Relaxed point defects in Ba3InAs3 (Pnma)

Each is one defect in a periodic cell, named by the atoms that it adds and removes. Nearby atoms may have rearranged, and its site needn't be the most stable one. Unless it was free, the lattice is the bulk crystal's, which may come from another functional.

One As vacancy (As35Ba36In12, charge +3), relaxed in r2SCAN+rVV10:
83
Lattice="0 -13.8527 0 -13.9839 0 0 0 0 -14.4294" pbc="T T T"
Ba -8.977 -12.706 -14.382
Ba -4.999 -10.329 -14.373
Ba -8.921 -8.07 -14.42
Ba -8.925 -3.487 -14.424
Ba -5.001 -1.21 -14.376
Ba -12.883 -12.693 -12.863
Ba -12.875 -8.062 -12.858
Ba -12.875 -3.473 -12.855
As -1.268 -10.378 -12.774
As -1.259 -5.769 -12.771
As -1.269 -1.167 -12.78
As -10.255 -10.383 -12.566
As -10.251 -5.78 -12.574
As -10.257 -1.171 -12.567
As -6.382 -12.7 -12.328
As -6.4 -8.081 -12.303
As -6.4 -3.47 -12.308
Ba -3.077 -12.696 -11.497
In -7.753 -10.381 -11.524
Ba -3.123 -8.06 -11.482
In -7.751 -5.774 -11.506
Ba -3.127 -3.48 -11.479
In -7.755 -1.17 -11.529
Ba -10.12 -12.701 -10.074
In -0.784 -10.377 -10.141
Ba -10.099 -8.09 -10.07
In -0.78 -5.769 -10.139
Ba -10.104 -3.458 -10.07
In -0.785 -1.164 -10.145
As -13.401 -12.698 -9.424
As -13.41 -8.082 -9.386
As -13.411 -3.456 -9.386
Ba -5.859 -12.706 -9.01
As -3.283 -10.417 -8.987
As -3.27 -5.773 -9.004
As -3.284 -1.127 -8.995
As -8.161 -10.424 -8.868
As -8.197 -5.772 -8.88
As -8.161 -1.129 -8.874
Ba -5.856 -8.073 -8.783
Ba -5.855 -3.474 -8.788
Ba -1.743 -12.7 -7.261
Ba -12.133 -10.387 -7.215
Ba -1.874 -8.076 -7.212
Ba -12.095 -5.77 -7.227
Ba -1.877 -3.463 -7.212
Ba -12.135 -1.16 -7.211
Ba -8.293 -10.275 -5.705
Ba -8.123 -5.774 -5.685
Ba -8.293 -1.269 -5.713
As -5.813 -8.161 -5.572
As -5.812 -3.387 -5.576
As -10.717 -12.696 -5.39
As -10.716 -8.08 -5.385
As -10.713 -3.462 -5.385
As -0.59 -10.387 -5.023
As -0.569 -5.77 -5.047
As -0.594 -1.157 -5.022
Ba -3.881 -5.775 -4.427
In -13.218 -12.699 -4.265
Ba -3.86 -10.327 -4.304
In -13.218 -8.077 -4.268
In -13.215 -3.468 -4.266
Ba -3.863 -1.219 -4.298
Ba -10.879 -10.402 -2.862
In -6.209 -8.054 -2.939
Ba -10.85 -5.775 -2.89
In -6.21 -3.491 -2.942
Ba -10.874 -1.146 -2.866
In -6.257 -12.699 -2.609
As -7.549 -10.42 -2.223
As -7.552 -5.773 -2.157
As -7.548 -1.127 -2.222
As -3.734 -12.695 -2.011
As -3.694 -8.087 -1.924
As -3.695 -3.455 -1.927
As -12.757 -12.699 -1.639
As -12.731 -8.074 -1.647
Ba -1.098 -5.772 -1.563
As -12.725 -3.47 -1.646
Ba -1.07 -10.361 -1.545
Ba -1.068 -1.188 -1.55
Ba -5.027 -5.772 -0.013

One As vacancy (As35Ba36In12, charge +1), relaxed in r2SCAN+rVV10:
83
Lattice="0 -13.8527 0 -13.9839 0 0 0 0 -14.4294" pbc="T T T"
Ba -8.894 -8.076 -14.41
Ba -8.892 -3.474 -14.41
Ba -12.833 -12.697 -12.866
Ba -12.854 -8.063 -12.86
Ba -12.854 -3.479 -12.86
As -1.207 -10.383 -12.759
As -1.241 -5.772 -12.772
As -1.205 -1.163 -12.759
As -10.249 -10.396 -12.566
As -10.263 -5.774 -12.557
As -10.25 -1.151 -12.566
As -6.393 -12.7 -12.259
As -6.399 -8.082 -12.273
As -6.4 -3.464 -12.273
Ba -3.078 -12.697 -11.572
In -7.755 -10.38 -11.497
Ba -3.123 -8.085 -11.535
In -7.756 -5.774 -11.493
Ba -3.126 -3.454 -11.533
In -7.756 -1.166 -11.499
Ba -10.103 -12.697 -10.085
In -0.763 -10.384 -10.136
Ba -10.105 -8.089 -10.072
In -0.778 -5.77 -10.142
Ba -10.104 -3.455 -10.075
In -0.762 -1.162 -10.136
As -13.375 -12.699 -9.393
As -13.404 -8.079 -9.36
As -13.404 -3.464 -9.359
As -3.274 -10.423 -9.017
As -3.271 -5.773 -9.041
As -3.274 -1.123 -9.022
Ba -5.858 -12.7 -8.926
As -8.208 -5.77 -8.862
As -8.172 -10.412 -8.84
Ba -5.864 -8.07 -8.778
Ba -5.863 -3.471 -8.779
As -8.174 -1.13 -8.838
Ba -1.76 -12.699 -7.26
Ba -12.087 -10.384 -7.195
Ba -1.905 -8.081 -7.207
Ba -12.081 -5.773 -7.204
Ba -1.907 -3.46 -7.206
Ba -12.087 -1.163 -7.194
Ba -8.11 -5.778 -5.658
Ba -8.197 -10.353 -5.633
As -5.787 -8.147 -5.571
As -5.785 -3.402 -5.57
Ba -8.202 -1.207 -5.63
As -10.71 -12.699 -5.362
As -10.705 -8.086 -5.366
As -10.707 -3.461 -5.364
As -0.583 -5.772 -5.052
As -0.588 -10.392 -5.039
As -0.591 -1.154 -5.04
Ba -3.902 -5.776 -4.37
In -13.213 -12.7 -4.263
Ba -3.873 -10.391 -4.302
In -13.218 -8.082 -4.27
In -13.22 -3.465 -4.269
Ba -3.874 -1.153 -4.296
In -6.29 -12.697 -3.246
In -6.25 -8.093 -2.93
Ba -10.858 -5.775 -2.866
In -6.247 -3.452 -2.93
Ba -10.872 -10.389 -2.844
Ba -10.873 -1.161 -2.845
As -7.581 -10.379 -2.17
As -7.557 -5.771 -2.166
As -7.58 -1.166 -2.172
As -3.763 -12.697 -1.949
As -3.718 -8.095 -1.897
As -3.714 -3.447 -1.9
As -12.758 -12.699 -1.638
As -12.765 -8.078 -1.645
Ba -1.123 -5.776 -1.561
As -12.766 -3.467 -1.644
Ba -1.123 -10.402 -1.533
Ba -1.123 -1.145 -1.533
Ba -5.105 -10.413 -0.058
Ba -5.103 -1.126 -0.06
Ba -8.874 -12.702 -0.015
Ba -5.06 -5.769 -0.022

One As vacancy (As35Ba36In12, charge -1), relaxed in r2SCAN+rVV10:
83
Lattice="0 -13.8527 0 -13.9839 0 0 0 0 -14.4294" pbc="T T T"
Ba -8.904 -12.702 -14.4
Ba -8.9 -8.099 -14.399
Ba -5.042 -5.767 -14.407
Ba -8.898 -3.452 -14.399
Ba -12.879 -12.701 -12.92
Ba -12.898 -8.08 -12.831
As -1.261 -5.774 -12.775
Ba -12.897 -3.467 -12.835
As -1.195 -10.411 -12.738
As -1.197 -1.14 -12.745
As -10.291 -10.414 -12.556
As -10.252 -5.773 -12.6
As -10.292 -1.133 -12.555
As -6.408 -12.699 -12.278
As -6.404 -8.102 -12.264
As -6.405 -3.443 -12.26
Ba -3.099 -12.699 -11.526
In -7.787 -10.421 -11.487
Ba -3.058 -8.139 -11.486
In -7.747 -5.775 -11.503
Ba -3.055 -3.403 -11.481
In -7.789 -1.121 -11.489
Ba -10.126 -8.062 -10.108
In -0.746 -5.772 -10.126
Ba -10.122 -3.481 -10.11
In -0.491 -1.007 -10.06
Ba -10.313 -12.695 -9.995
In -0.503 -10.536 -10.048
As -13.404 -8.002 -9.393
As -13.398 -3.539 -9.397
As -3.26 -10.419 -9.055
As -3.299 -5.776 -9.046
As -3.249 -1.131 -9.049
As -8.273 -10.425 -8.871
As -8.208 -5.773 -8.872
As -8.275 -1.111 -8.869
Ba -5.839 -12.694 -8.759
Ba -5.865 -8.102 -8.78
Ba -5.869 -3.43 -8.782
Ba -1.663 -12.698 -7.426
Ba -1.893 -8.097 -7.279
Ba -1.889 -3.451 -7.28
Ba -12.089 -10.25 -7.211
Ba -12.108 -5.776 -7.218
Ba -12.083 -1.298 -7.215
Ba -8.133 -10.386 -5.661
Ba -8.122 -5.773 -5.661
Ba -8.132 -1.16 -5.658
As -5.8 -8.088 -5.561
As -5.799 -3.458 -5.563
As -10.785 -12.699 -5.515
As -5.827 -12.7 -5.548
As -10.716 -8.059 -5.345
As -10.714 -3.49 -5.346
As -0.58 -10.384 -5.061
As -0.575 -1.167 -5.063
As -0.6 -5.775 -5.048
Ba -3.868 -10.408 -4.396
Ba -3.881 -5.773 -4.366
Ba -3.867 -1.137 -4.402
In -13.232 -12.701 -4.32
In -13.232 -8.063 -4.263
In -13.23 -3.488 -4.265
In -6.24 -12.697 -2.926
Ba -10.883 -10.397 -2.911
In -6.228 -8.087 -2.931
In -6.228 -3.454 -2.933
Ba -10.886 -1.157 -2.91
Ba -10.847 -5.777 -2.844
As -7.598 -10.392 -2.144
As -7.562 -5.77 -2.132
As -7.599 -1.149 -2.144
As -3.731 -12.698 -1.876
As -3.723 -8.085 -1.873
As -3.723 -3.456 -1.876
As -12.76 -12.7 -1.688
As -12.758 -8.092 -1.642
As -12.758 -3.461 -1.642
Ba -1.149 -10.39 -1.524
Ba -1.13 -5.778 -1.541
Ba -1.148 -1.164 -1.532
Ba -5.078 -10.386 -0.008
Ba -5.078 -1.152 -0.009

One As vacancy (As35Ba36In12, charge +2, atomic moments summing to 0.4 μB), relaxed in r2SCAN+rVV10:
83
Lattice="0 -13.8527 0 -13.9839 0 0 0 0 -14.4294" pbc="T T T"
Ba -8.91 -12.704 -14.41
Ba -8.913 -8.071 -14.415
Ba -8.912 -3.483 -14.417
Ba -12.857 -12.695 -12.867
Ba -12.865 -8.062 -12.859
Ba -12.865 -3.474 -12.858
As -1.238 -10.381 -12.764
As -1.25 -5.771 -12.769
As -1.239 -1.165 -12.768
As -10.25 -10.391 -12.568
As -10.257 -5.778 -12.567
As -10.251 -1.161 -12.569
As -6.384 -12.7 -12.287
As -6.401 -8.082 -12.29
As -6.402 -3.466 -12.292
Ba -3.078 -12.696 -11.526
In -7.753 -10.382 -11.507
Ba -3.125 -8.073 -11.503
In -7.753 -5.774 -11.5
Ba -3.128 -3.467 -11.501
In -7.755 -1.166 -11.51
Ba -10.106 -12.698 -10.084
In -0.774 -10.379 -10.133
Ba -10.102 -8.089 -10.071
In -0.781 -5.77 -10.136
Ba -10.102 -3.457 -10.074
In -0.772 -1.164 -10.137
As -13.386 -12.699 -9.412
As -13.406 -8.079 -9.374
As -13.405 -3.462 -9.373
Ba -5.864 -12.703 -8.966
As -3.281 -10.421 -9
As -3.273 -5.773 -9.019
As -3.279 -1.124 -9.007
As -8.17 -10.414 -8.85
As -8.203 -5.772 -8.871
As -8.172 -1.132 -8.852
Ba -5.858 -8.071 -8.783
Ba -5.858 -3.473 -8.786
Ba -1.741 -12.698 -7.266
Ba -12.109 -10.384 -7.207
Ba -1.887 -8.079 -7.211
Ba -12.088 -5.773 -7.212
Ba -1.891 -3.463 -7.21
Ba -12.111 -1.163 -7.205
Ba -8.24 -10.32 -5.663
Ba -8.114 -5.776 -5.671
Ba -8.24 -1.23 -5.667
As -5.799 -8.154 -5.575
As -5.799 -3.397 -5.578
As -10.716 -12.698 -5.372
As -10.707 -8.085 -5.375
As -10.706 -3.459 -5.374
As -0.587 -10.39 -5.033
As -0.574 -5.771 -5.048
As -0.591 -1.155 -5.034
Ba -3.893 -5.773 -4.394
In -13.219 -12.699 -4.261
Ba -3.866 -10.358 -4.313
In -13.216 -8.08 -4.269
In -13.216 -3.465 -4.268
Ba -3.87 -1.188 -4.308
In -6.28 -12.697 -2.959
Ba -10.879 -10.394 -2.851
In -6.231 -8.074 -2.939
Ba -10.858 -5.776 -2.879
In -6.229 -3.474 -2.941
Ba -10.877 -1.155 -2.851
As -7.568 -10.392 -2.184
As -7.559 -5.773 -2.161
As -7.565 -1.154 -2.186
As -3.756 -12.696 -1.976
As -3.708 -8.095 -1.911
As -3.706 -3.446 -1.914
As -12.756 -12.699 -1.637
As -12.746 -8.076 -1.645
Ba -1.106 -5.773 -1.563
As -12.744 -3.469 -1.645
Ba -1.093 -10.38 -1.543
Ba -1.092 -1.167 -1.545
Ba -5.063 -10.378 -0.005
Ba -5.046 -5.77 -0.021
Ba -5.062 -1.162 -0.007

One Ba vacancy (As36Ba35In12, charge -2), relaxed in r2SCAN+rVV10:
83
Lattice="0 -13.8527 0 -13.9839 0 0 0 0 -14.4294" pbc="T T T"
Ba -12.686 -12.693 -12.998
Ba -12.822 -8.078 -12.854
Ba -12.82 -3.46 -12.852
As -1.136 -10.403 -12.764
As -1.202 -5.772 -12.777
As -1.135 -1.138 -12.765
As -10.302 -10.337 -12.571
As -10.243 -5.774 -12.61
As -10.3 -1.208 -12.577
As -6.42 -8.096 -12.282
As -6.42 -3.453 -12.282
As -6.38 -12.699 -12.202
Ba -3.081 -12.696 -11.593
Ba -3.108 -8.11 -11.618
Ba -3.105 -3.428 -11.619
In -7.811 -1.101 -11.55
In -7.812 -10.443 -11.548
In -7.756 -5.773 -11.519
Ba -10.123 -12.698 -10.199
In -0.723 -10.391 -10.141
Ba -10.103 -8.085 -10.103
In -0.771 -5.769 -10.145
Ba -10.103 -3.457 -10.105
In -0.724 -1.151 -10.141
As -13.366 -12.697 -9.346
As -13.387 -8.062 -9.339
As -13.384 -3.474 -9.34
As -3.248 -10.385 -9.094
As -3.282 -5.774 -9.115
As -3.247 -1.16 -9.094
As -8.228 -10.398 -8.875
As -8.185 -5.769 -8.881
As -8.229 -1.144 -8.876
Ba -5.882 -12.696 -8.807
Ba -5.873 -8.102 -8.813
Ba -5.869 -3.435 -8.816
Ba -1.914 -12.697 -7.246
Ba -12.048 -10.4 -7.179
Ba -1.928 -8.07 -7.233
Ba -12.066 -5.77 -7.154
Ba -1.927 -3.471 -7.236
Ba -12.049 -1.144 -7.173
Ba -8.109 -10.375 -5.661
Ba -8.082 -5.778 -5.672
Ba -8.111 -1.177 -5.662
As -5.768 -12.701 -5.581
As -5.713 -8.06 -5.593
As -5.715 -3.492 -5.595
As -10.724 -12.695 -5.29
As -10.695 -8.101 -5.311
As -10.693 -3.439 -5.308
As -0.617 -10.375 -5.09
As -0.622 -1.171 -5.089
As -0.568 -5.771 -5.038
In -13.272 -12.7 -4.309
Ba -3.897 -10.402 -4.307
In -13.199 -8.117 -4.265
Ba -3.844 -5.775 -4.287
In -13.196 -3.424 -4.265
Ba -3.9 -1.145 -4.306
In -6.219 -8.08 -2.957
In -6.218 -3.464 -2.959
In -6.273 -12.698 -2.946
Ba -10.864 -5.774 -2.857
Ba -10.825 -10.525 -2.669
Ba -10.823 -1.02 -2.663
As -7.565 -10.345 -2.264
As -7.563 -1.198 -2.267
As -7.57 -5.772 -2.188
As -3.764 -12.697 -1.824
As -3.735 -8.086 -1.81
As -3.735 -3.459 -1.811
As -12.985 -12.698 -1.706
As -12.761 -8.105 -1.641
As -12.758 -3.438 -1.641
Ba -1.204 -10.356 -1.528
Ba -1.112 -5.772 -1.546
Ba -1.203 -1.189 -1.528
Ba -5.285 -10.446 -0.041
Ba -8.904 -8.143 0.001
Ba -5.122 -5.77 -0.012
Ba -8.904 -3.412 -0.001
Ba -5.287 -1.091 -0.042

One Ba vacancy (As36Ba35In12, charge -1, atomic moments summing to 0.5 μB), relaxed in r2SCAN+rVV10:
83
Lattice="0 -13.8527 0 -13.9839 0 0 0 0 -14.4294" pbc="T T T"
Ba -12.703 -12.7 -12.993
Ba -12.833 -8.072 -12.857
Ba -12.83 -3.463 -12.854
As -1.137 -10.403 -12.765
As -1.205 -5.77 -12.781
As -1.138 -1.138 -12.768
As -10.29 -10.342 -12.566
As -10.241 -5.775 -12.613
As -10.294 -1.212 -12.581
As -6.424 -8.09 -12.284
As -6.421 -3.45 -12.284
As -6.387 -12.696 -12.199
Ba -3.077 -12.694 -11.588
Ba -3.107 -8.109 -11.612
Ba -3.1 -3.426 -11.609
In -7.803 -1.106 -11.55
In -7.797 -10.432 -11.549
In -7.752 -5.765 -11.522
Ba -10.11 -12.703 -10.194
In -0.722 -10.394 -10.139
Ba -10.093 -8.071 -10.107
In -0.768 -5.77 -10.146
Ba -10.099 -3.452 -10.099
In -0.724 -1.151 -10.142
As -13.364 -12.702 -9.348
As -13.385 -8.068 -9.344
As -13.387 -3.478 -9.342
As -3.25 -10.382 -9.093
As -3.282 -5.772 -9.115
As -3.25 -1.156 -9.091
As -8.233 -10.389 -8.879
As -8.187 -5.768 -8.879
As -8.224 -1.144 -8.876
Ba -5.87 -12.699 -8.802
Ba -5.858 -8.102 -8.811
Ba -5.858 -3.439 -8.814
Ba -1.91 -12.697 -7.241
Ba -12.053 -10.4 -7.178
Ba -1.925 -8.07 -7.225
Ba -12.064 -5.769 -7.156
Ba -1.927 -3.473 -7.226
Ba -12.053 -1.146 -7.173
Ba -8.121 -10.377 -5.656
Ba -8.094 -5.777 -5.661
Ba -8.12 -1.177 -5.655
As -5.771 -12.7 -5.577
As -5.721 -8.063 -5.59
As -5.718 -3.497 -5.595
As -10.726 -12.702 -5.301
As -10.694 -8.106 -5.315
As -10.694 -3.442 -5.314
As -0.62 -10.372 -5.088
As -0.622 -1.166 -5.085
As -0.565 -5.77 -5.033
In -13.272 -12.697 -4.308
Ba -3.899 -10.403 -4.3
In -13.198 -8.119 -4.265
Ba -3.846 -5.777 -4.28
In -13.197 -3.421 -4.265
Ba -3.904 -1.15 -4.301
In -6.222 -8.083 -2.95
In -6.219 -3.467 -2.956
In -6.279 -12.704 -2.939
Ba -10.868 -5.772 -2.867
Ba -10.837 -10.528 -2.697
Ba -10.826 -1.019 -2.671
As -7.572 -10.35 -2.262
As -7.564 -1.202 -2.268
As -7.569 -5.772 -2.186
As -3.77 -12.697 -1.826
As -3.739 -8.085 -1.81
As -3.737 -3.456 -1.809
As -12.984 -12.697 -1.702
As -12.757 -8.104 -1.638
Ba -1.108 -5.771 -1.55
As -12.756 -3.438 -1.639
Ba -1.2 -10.357 -1.533
Ba -1.201 -1.189 -1.533
Ba -5.282 -10.446 -0.04
Ba -8.899 -8.128 -0.026
Ba -5.119 -5.772 -0.008
Ba -8.9 -3.411 -0.025
Ba -5.286 -1.094 -0.041

One In vacancy (As36Ba36In11, charge -3), relaxed in r2SCAN+rVV10:
83
Lattice="0 -13.8527 0 -13.9839 0 0 0 0 -14.4294" pbc="T T T"
Ba -8.912 -8.068 -14.421
Ba -5.141 -5.771 -14.414
Ba -8.911 -3.479 -14.423
Ba -12.797 -12.695 -12.887
Ba -12.81 -8.06 -12.871
Ba -12.809 -3.482 -12.867
As -1.087 -10.351 -12.781
As -1.163 -5.772 -12.768
As -1.082 -1.191 -12.78
As -10.268 -10.402 -12.594
As -10.267 -1.141 -12.595
As -10.275 -5.77 -12.506
As -6.47 -12.699 -12.358
As -6.427 -8.079 -12.248
As -6.424 -3.466 -12.25
Ba -3.053 -12.698 -11.867
Ba -3.104 -8.091 -11.653
Ba -3.101 -3.449 -11.653
In -7.789 -10.392 -11.511
In -7.764 -5.771 -11.47
In -7.788 -1.151 -11.512
In -0.756 -10.404 -10.162
In -0.754 -1.141 -10.159
Ba -10.123 -12.698 -10.087
In -0.779 -5.772 -10.129
Ba -10.121 -8.088 -10.042
Ba -10.121 -3.451 -10.043
As -13.411 -12.698 -9.337
As -13.422 -8.081 -9.328
As -13.422 -3.464 -9.325
As -3.28 -10.38 -9.241
As -3.278 -1.169 -9.238
As -3.293 -5.775 -9.108
Ba -5.837 -12.693 -8.99
As -8.218 -10.399 -8.873
As -8.218 -1.142 -8.875
Ba -5.87 -8.106 -8.76
As -8.203 -5.768 -8.842
Ba -5.87 -3.431 -8.763
Ba -2.181 -12.698 -7.224
Ba -12.155 -10.41 -7.182
Ba -2.029 -8.142 -7.202
Ba -12.146 -5.773 -7.204
Ba -2.032 -3.405 -7.2
Ba -12.159 -1.135 -7.179
As -5.467 -12.696 -5.894
Ba -7.922 -10.54 -5.621
Ba -8.062 -5.774 -5.644
Ba -7.921 -1.008 -5.627
As -5.699 -8.094 -5.515
As -5.697 -3.452 -5.518
As -10.709 -12.698 -5.411
As -10.723 -8.084 -5.44
As -10.725 -3.457 -5.44
As -0.618 -5.775 -5.056
As -0.671 -10.408 -5.025
As -0.676 -1.138 -5.025
In -13.218 -12.701 -4.277
In -13.23 -8.1 -4.304
In -13.231 -3.445 -4.303
Ba -3.868 -5.773 -4.23
Ba -4.11 -10.614 -3.975
Ba -4.115 -0.927 -3.973
Ba -10.795 -10.349 -2.954
Ba -10.843 -5.773 -2.959
Ba -10.796 -1.198 -2.958
In -6.273 -8.052 -2.874
In -6.273 -3.491 -2.878
As -7.597 -10.247 -2.185
As -7.598 -1.293 -2.191
As -7.598 -5.771 -2.149
As -12.635 -12.698 -1.672
As -12.709 -8.057 -1.672
As -3.718 -8.047 -1.744
As -12.709 -3.487 -1.671
As -3.72 -3.494 -1.747
Ba -1.077 -10.404 -1.537
Ba -1.114 -5.773 -1.536
Ba -1.077 -1.144 -1.534
As -3.433 -12.699 -1.436
Ba -8.861 -12.699 -0.174
Ba -5.191 -10.419 -0.07
Ba -5.194 -1.119 -0.071

One In vacancy (As36Ba36In11, charge -2, atomic moments summing to 0.5 μB), relaxed in r2SCAN+rVV10:
83
Lattice="0 -13.8527 0 -13.9839 0 0 0 0 -14.4294" pbc="T T T"
Ba -8.919 -8.072 -14.427
Ba -5.134 -5.777 -14.403
Ba -8.92 -3.478 -14.422
Ba -12.798 -12.696 -12.883
Ba -12.809 -8.063 -12.866
Ba -12.808 -3.486 -12.858
As -1.089 -10.351 -12.78
As -1.168 -5.774 -12.769
As -1.088 -1.192 -12.768
As -10.264 -10.408 -12.596
As -10.259 -1.141 -12.587
As -10.271 -5.774 -12.506
As -6.459 -12.699 -12.348
As -6.423 -8.081 -12.256
As -6.423 -3.469 -12.253
Ba -3.05 -12.694 -11.866
Ba -3.098 -8.093 -11.637
Ba -3.096 -3.449 -11.643
In -7.79 -10.386 -11.52
In -7.764 -5.774 -11.475
In -7.782 -1.15 -11.515
In -0.755 -10.398 -10.161
Ba -10.122 -12.695 -10.087
In -0.781 -5.773 -10.127
In -0.756 -1.142 -10.147
Ba -10.124 -8.086 -10.046
Ba -10.113 -3.446 -10.042
As -13.409 -12.697 -9.346
As -13.422 -8.079 -9.326
As -13.421 -3.464 -9.326
As -3.279 -10.382 -9.233
As -3.29 -1.151 -9.224
As -3.293 -5.771 -9.106
Ba -5.84 -12.675 -9.031
As -8.212 -10.394 -8.882
As -8.198 -1.132 -8.869
Ba -5.864 -8.099 -8.774
As -8.2 -5.768 -8.846
Ba -5.862 -3.44 -8.772
Ba -2.12 -12.683 -7.236
Ba -12.171 -10.408 -7.185
Ba -2.025 -8.136 -7.202
Ba -12.149 -5.773 -7.206
Ba -2.021 -3.412 -7.203
Ba -12.168 -1.133 -7.184
As -5.477 -12.7 -5.9
Ba -8.065 -5.773 -5.651
Ba -8.005 -10.487 -5.645
Ba -7.993 -1.054 -5.613
As -5.697 -8.11 -5.522
As -5.695 -3.433 -5.521
As -10.717 -12.696 -5.409
As -10.716 -8.092 -5.44
As -10.72 -3.453 -5.441
As -0.613 -5.773 -5.053
As -0.678 -10.404 -5.019
As -0.674 -1.135 -5.02
In -13.224 -12.695 -4.275
In -13.229 -8.1 -4.303
In -13.232 -3.445 -4.303
Ba -3.87 -5.773 -4.237
Ba -4.137 -10.614 -3.952
Ba -4.073 -0.968 -3.956
Ba -10.847 -5.769 -2.964
Ba -10.806 -1.192 -2.954
Ba -10.799 -10.354 -2.947
In -6.282 -8.051 -2.883
In -6.273 -3.498 -2.876
As -7.571 -10.271 -2.207
As -7.593 -5.778 -2.151
As -7.593 -1.296 -2.195
As -3.719 -8.054 -1.77
As -12.642 -12.696 -1.668
As -12.704 -8.055 -1.673
As -12.71 -3.481 -1.669
As -3.721 -3.5 -1.744
Ba -1.066 -10.399 -1.534
Ba -1.103 -5.771 -1.539
Ba -1.066 -1.142 -1.524
As -3.442 -12.699 -1.442
Ba -8.857 -12.701 -0.163
Ba -5.194 -1.128 -0.06
Ba -5.183 -10.414 -0.048

One interstitial As atom (As37Ba36In12, charge +1), relaxed in r2SCAN+rVV10:
85
Lattice="0 -13.8527 0 -13.9839 0 0 0 0 -14.4294" pbc="T T T"
Ba -5.114 -5.755 -14.382
Ba -5.112 -1.212 -14.39
Ba -5.092 -10.411 -14.316
Ba -12.895 -12.75 -12.838
Ba -12.895 -8.094 -12.838
Ba -12.891 -3.498 -12.848
As -1.244 -10.423 -12.748
As -1.25 -5.793 -12.744
As -1.246 -1.205 -12.747
As -10.336 -10.417 -12.629
As -10.299 -5.784 -12.611
As -10.303 -1.197 -12.617
As -6.484 -12.728 -12.297
As -6.482 -8.102 -12.291
As -6.46 -3.486 -12.267
Ba -3.147 -12.763 -11.582
Ba -3.146 -8.083 -11.57
In -7.87 -10.413 -11.531
In -7.824 -5.788 -11.507
Ba -3.149 -3.495 -11.508
In -7.828 -1.188 -11.512
Ba -10.203 -12.744 -10.122
In -0.763 -10.427 -10.14
Ba -10.205 -8.083 -10.114
In -0.828 -5.811 -10.101
Ba -10.181 -3.485 -10.09
In -0.825 -1.182 -10.104
As -13.461 -12.731 -9.323
As -13.468 -8.117 -9.319
As -13.457 -3.496 -9.342
As -3.368 -10.43 -9.2
As -3.329 -5.83 -9.026
As -3.328 -1.164 -9.036
Ba -6.009 -12.715 -8.916
As -8.377 -10.414 -8.908
Ba -6.011 -8.106 -8.899
As -8.287 -5.785 -8.874
As -8.285 -1.184 -8.878
Ba -5.916 -3.485 -8.79
Ba -2.003 -12.667 -7.162
Ba -12.082 -10.421 -7.207
Ba -2.006 -8.181 -7.158
Ba -12.122 -5.807 -7.192
Ba -1.965 -3.492 -7.198
Ba -12.117 -1.183 -7.196
As -4.743 -10.42 -6.774
Ba -8.137 -10.423 -5.713
Ba -8.113 -5.807 -5.677
Ba -8.111 -1.176 -5.687
As -5.626 -12.606 -5.571
As -5.661 -8.214 -5.554
As -5.727 -3.487 -5.56
As -10.684 -12.74 -5.374
As -10.685 -8.1 -5.375
As -10.69 -3.493 -5.389
As -0.52 -10.421 -5.003
As -0.588 -5.81 -5.02
As -0.587 -1.172 -5.023
In -13.18 -12.738 -4.255
In -13.182 -8.104 -4.258
Ba -3.846 -5.796 -4.256
In -13.203 -3.493 -4.272
Ba -3.843 -1.187 -4.244
Ba -3.623 -10.404 -3.905
Ba -10.83 -10.421 -2.898
Ba -10.836 -5.796 -2.895
In -6.195 -3.486 -2.932
Ba -10.828 -1.197 -2.892
In -6.133 -12.672 -2.837
In -6.149 -8.14 -2.839
As -7.529 -10.412 -2.154
As -7.533 -5.819 -2.208
As -7.521 -1.141 -2.224
As -3.705 -3.489 -1.814
As -3.671 -12.762 -1.687
As -3.683 -8.057 -1.685
As -12.687 -12.744 -1.626
As -12.693 -8.098 -1.627
As -12.717 -3.493 -1.645
Ba -0.992 -10.427 -1.459
Ba -1.081 -5.797 -1.516
Ba -1.076 -1.196 -1.516
Ba -8.967 -12.727 -0.024
Ba -8.965 -8.107 -0.017
Ba -8.932 -3.492 -0.015
